Relaxed structures from a DFT study of the bcc Nb(110) / fcc Ir(111) junction

They can include metastable forms and reference structures, such as a clean host or a free molecule. Learned potentials proposed many of the starting structures, and made any amorphous part.

The stack (Ir30Nb25), relaxed in r2SCAN under constraints:
55
Lattice="5.4579 0 0 -1.4267 7.0533 0 0 0 34" pbc="T T F"
Nb 1.495 0.705 6.5
Nb 4.484 2.116 6.5
Nb 2.016 3.527 6.5
Nb -0.453 4.937 6.5
Nb 2.536 6.348 6.5
Nb 0 0 8.841
Nb 2.989 1.411 8.841
Nb 0.521 2.821 8.841
Nb 3.51 4.232 8.841
Nb 1.042 5.643 8.841
Nb 1.498 0.706 11.172
Nb 4.491 2.111 11.188
Nb 2.022 3.531 11.187
Nb -0.454 4.933 11.185
Nb 2.535 6.352 11.189
Nb 3.021 1.414 13.49
Nb 0.54 2.825 13.504
Nb 3.514 4.228 13.515
Nb 1.04 5.641 13.505
Nb 4.015 7.05 13.485
Nb -0.451 5.026 15.848
Nb 2.466 6.312 15.849
Nb 1.493 0.691 15.867
Nb 4.599 2.17 15.856
Nb 2.027 3.428 15.859
Ir 3.527 1.828 18.139
Ir 3.657 6.578 18.11
Ir 0.871 1.908 18.169
Ir -0.498 4.156 18.217
Ir 2.254 4.285 18.222
Ir 0.866 6.509 18.153
Ir 0.92 0.311 20.427
Ir 3.642 0.279 20.396
Ir -0.51 2.614 20.441
Ir 2.242 2.659 20.422
Ir 0.854 4.984 20.434
Ir 3.617 5.013 20.429
Ir 2.276 1.075 22.642
Ir 4.998 1.065 22.643
Ir 0.874 3.421 22.64
Ir 3.607 3.428 22.641
Ir -0.5 5.784 22.643
Ir 2.227 5.773 22.646
Ir 0.899 1.855 24.839
Ir 3.628 1.855 24.839
Ir -0.486 4.206 24.839
Ir 2.243 4.206 24.839
Ir 0.858 6.557 24.839
Ir 3.587 6.557 24.839
Ir 0.917 0.286 27.057
Ir 3.646 0.286 27.057
Ir -0.469 2.637 27.057
Ir 2.26 2.637 27.057
Ir 0.875 4.988 27.057
Ir 3.604 4.988 27.057

The stack (Ir30Nb25), relaxed in r2SCAN under constraints:
55
Lattice="5.4579 0 0 -1.4267 7.0533 0 0 0 34" pbc="T T F"
Nb 1.495 0.705 6.5
Nb 4.484 2.116 6.5
Nb 2.016 3.527 6.5
Nb -0.453 4.937 6.5
Nb 2.536 6.348 6.5
Nb 0 0 8.841
Nb 2.989 1.411 8.841
Nb 0.521 2.821 8.841
Nb 3.51 4.232 8.841
Nb 1.042 5.643 8.841
Nb 1.497 0.701 11.19
Nb 4.489 2.118 11.188
Nb 2.014 3.519 11.187
Nb -0.458 4.941 11.189
Nb 2.534 6.347 11.173
Nb 0.021 0.001 13.496
Nb 2.999 1.41 13.509
Nb 0.526 2.818 13.518
Nb 3.497 4.226 13.507
Nb 1.016 5.637 13.482
Nb -0.552 4.886 15.836
Nb 1.574 0.742 15.871
Nb 4.503 2.014 15.861
Nb 2.03 3.614 15.858
Nb 2.509 6.348 15.867
Ir 0.532 5.281 18.097
Ir 0.413 0.53 18.155
Ir 3.219 0.6 18.157
Ir 1.803 2.846 18.238
Ir 4.557 2.979 18.207
Ir 3.214 5.208 18.165
Ir 1.824 1.307 20.441
Ir 4.569 1.355 20.427
Ir 0.472 3.706 20.427
Ir 3.17 3.674 20.441
Ir -0.913 6.027 20.399
Ir 1.824 6.055 20.425
Ir 0.475 2.119 22.643
Ir 3.198 2.113 22.644
Ir 1.82 4.477 22.645
Ir 4.549 4.466 22.647
Ir 0.438 6.809 22.646
Ir 3.174 6.821 22.644
Ir 0.495 0.549 24.841
Ir 3.224 0.549 24.841
Ir 1.839 2.9 24.841
Ir 4.568 2.9 24.841
Ir 0.454 5.251 24.841
Ir 3.183 5.251 24.841
Ir 1.856 1.331 27.059
Ir 4.585 1.331 27.059
Ir 0.471 3.682 27.059
Ir 3.2 3.682 27.059
Ir -0.914 6.033 27.059
Ir 1.815 6.033 27.059

The stack (Ir30Nb25), relaxed in r2SCAN under constraints:
55
Lattice="5.4579 0 0 -1.4267 7.0533 0 0 0 34" pbc="T T F"
Nb 1.495 0.705 6.5
Nb 4.484 2.116 6.5
Nb 2.016 3.527 6.5
Nb -0.453 4.937 6.5
Nb 2.536 6.348 6.5
Nb 0 0 8.841
Nb 2.989 1.411 8.841
Nb 0.521 2.821 8.841
Nb 3.51 4.232 8.841
Nb 1.042 5.643 8.841
Nb 1.493 0.7 11.186
Nb 4.479 2.12 11.189
Nb 2.015 3.527 11.173
Nb -0.45 4.933 11.19
Nb 2.541 6.351 11.188
Nb 2.979 1.406 13.505
Nb 0.497 2.816 13.483
Nb 3.532 4.234 13.495
Nb 1.053 5.644 13.509
Nb 4.03 7.047 13.518
Nb 1.487 0.796 15.85
Nb 4.396 2.074 15.84
Nb 1.994 3.515 15.867
Nb -0.354 4.985 15.867
Nb 2.544 6.25 15.865
Ir 0.112 2.425 18.09
Ir 4.16 0.126 18.216
Ir 2.79 2.353 18.158
Ir 4.02 4.73 18.165
Ir 1.367 4.8 18.165
Ir -0.016 7.048 18.23
Ir 2.764 0.825 20.439
Ir 0.068 0.855 20.43
Ir 1.407 3.203 20.429
Ir 4.129 3.173 20.399
Ir -0.021 5.508 20.443
Ir 2.726 5.555 20.429
Ir 1.41 1.624 22.646
Ir 4.138 1.613 22.649
Ir 0.026 3.957 22.647
Ir 2.761 3.968 22.646
Ir 1.359 6.315 22.645
Ir 4.093 6.32 22.645
Ir 1.427 0.046 24.842
Ir 4.155 0.046 24.842
Ir 0.041 2.397 24.842
Ir 2.77 2.397 24.842
Ir 1.385 4.748 24.842
Ir 4.114 4.748 24.842
Ir 0.059 0.828 27.061
Ir 2.788 0.828 27.061
Ir 1.402 3.179 27.061
Ir 4.131 3.179 27.061
Ir 0.017 5.53 27.061
Ir 2.746 5.53 27.061

The stack (Ir30Nb25), relaxed in r2SCAN under constraints:
55
Lattice="5.4579 0 0 -1.4267 7.0533 0 0 0 34" pbc="T T F"
Nb 1.495 0.705 6.5
Nb 4.484 2.116 6.5
Nb 2.016 3.527 6.5
Nb -0.453 4.937 6.5
Nb 2.536 6.348 6.5
Nb 0 0 8.841
Nb 2.989 1.411 8.841
Nb 0.521 2.821 8.841
Nb 3.51 4.232 8.841
Nb 1.042 5.643 8.841
Nb 1.49 0.702 11.19
Nb 4.48 2.121 11.191
Nb 2.014 3.527 11.173
Nb -0.451 4.934 11.19
Nb 2.537 6.354 11.187
Nb 5.456 0.005 13.518
Nb 2.972 1.408 13.511
Nb 0.493 2.818 13.493
Nb 3.53 4.236 13.485
Nb 1.047 5.645 13.509
Nb 1.487 0.799 15.872
Nb 4.379 2.068 15.866
Nb 2.023 3.539 15.869
Nb -0.376 4.98 15.851
Nb 2.539 6.263 15.858
Ir 0.001 2.378 18.139
Ir 3.904 4.685 18.095
Ir 1.232 4.755 18.14
Ir 4.024 0.054 18.223
Ir 2.656 2.306 18.158
Ir -0.149 6.983 18.228
Ir 1.297 1.55 20.435
Ir -0.107 3.933 20.399
Ir 2.603 3.892 20.433
Ir 3.943 6.243 20.439
Ir 1.249 6.274 20.448
Ir 4.044 1.606 20.457
Ir 4.033 0.001 22.66
Ir 2.646 2.342 22.658
Ir -0.079 2.35 22.66
Ir 1.259 4.699 22.652
Ir 3.983 4.695 22.65
Ir -0.13 7.045 22.659
Ir -0.067 0.779 24.847
Ir 2.662 0.779 24.847
Ir 1.277 3.13 24.847
Ir 4.006 3.13 24.847
Ir -0.109 5.481 24.847
Ir 2.62 5.481 24.847
Ir 1.294 1.56 27.066
Ir 4.023 1.56 27.066
Ir -0.091 3.912 27.066
Ir 2.638 3.912 27.066
Ir 1.253 6.263 27.066
Ir 3.981 6.263 27.066

One of the parted halves (Nb25), relaxed in r2SCAN with the first 10 atoms held:
25
Lattice="5.4579 0 0 -1.4267 7.0533 0 0 0 34" pbc="T T F"
Nb 1.495 0.705 6.5
Nb 4.484 2.116 6.5
Nb 2.016 3.527 6.5
Nb -0.453 4.937 6.5
Nb 2.536 6.348 6.5
Nb 0 0 8.841
Nb 2.989 1.411 8.841
Nb 0.521 2.821 8.841
Nb 3.51 4.232 8.841
Nb 1.042 5.643 8.841
Nb 1.494 0.705 11.168
Nb 4.484 2.115 11.169
Nb 2.017 3.526 11.169
Nb -0.452 4.937 11.169
Nb 2.536 6.347 11.169
Nb 2.989 1.409 13.515
Nb 0.521 2.82 13.515
Nb 3.51 4.231 13.516
Nb 1.041 5.641 13.515
Nb 4.031 7.052 13.515
Nb 1.494 0.703 15.748
Nb 4.483 2.113 15.749
Nb 2.015 3.523 15.748
Nb -0.453 4.935 15.747
Nb 2.536 6.346 15.748

One of the parted halves (Ir30), relaxed in r2SCAN with the first 12 atoms held:
30
Lattice="5.4579 0 0 -1.4267 7.0533 0 0 0 34" pbc="T T F"
Ir 0.495 0.549 24.841
Ir 3.224 0.549 24.841
Ir 1.839 2.9 24.841
Ir 4.568 2.9 24.841
Ir 0.454 5.251 24.841
Ir 3.183 5.251 24.841
Ir 1.856 1.331 27.059
Ir 4.585 1.331 27.059
Ir 0.471 3.682 27.059
Ir 3.2 3.682 27.059
Ir -0.914 6.033 27.059
Ir 1.815 6.033 27.059
Ir 0.481 0.562 18.245
Ir 3.209 0.562 18.246
Ir 1.826 2.913 18.246
Ir 4.555 2.912 18.246
Ir 0.44 5.264 18.246
Ir 3.169 5.265 18.245
Ir 1.844 1.34 20.416
Ir 4.573 1.34 20.416
Ir 0.46 3.691 20.416
Ir 3.188 3.692 20.416
Ir -0.926 6.043 20.416
Ir 1.803 6.043 20.416
Ir 0.477 2.121 22.633
Ir 3.206 2.121 22.633
Ir 1.821 4.472 22.633
Ir 4.55 4.473 22.633
Ir 0.436 6.823 22.633
Ir 3.165 6.823 22.633
